Relaxed surfaces of LuTiSi (P4/nmm)

Miller indices refer to the conventional cell with roughly a = 4.0 Å, c = 7.4 Å. A slab's termination, or an adsorbate's site, needn't be the most stable one. Unless it was free, the lattice is the bulk crystal's, which may come from another functional.

A (001) slab (4 Lu, 4 Si and 4 Ti atoms, net moment 2.2 μB), relaxed in r2SCAN:
12
Lattice="3.9604 0 0 0 3.9604 0 0 0 27.8549" pbc="T T F"
Lu 0.99 0.99 7.716
Si 2.97 2.97 8.371
Ti 2.97 0.99 10.213
Ti 0.99 2.97 10.213
Si 0.99 0.99 12.051
Lu 2.97 2.97 12.802
Lu 0.99 0.99 15.053
Si 2.97 2.97 15.804
Ti 2.97 0.99 17.642
Ti 0.99 2.97 17.642
Si 0.99 0.99 19.483
Lu 2.97 2.97 20.139
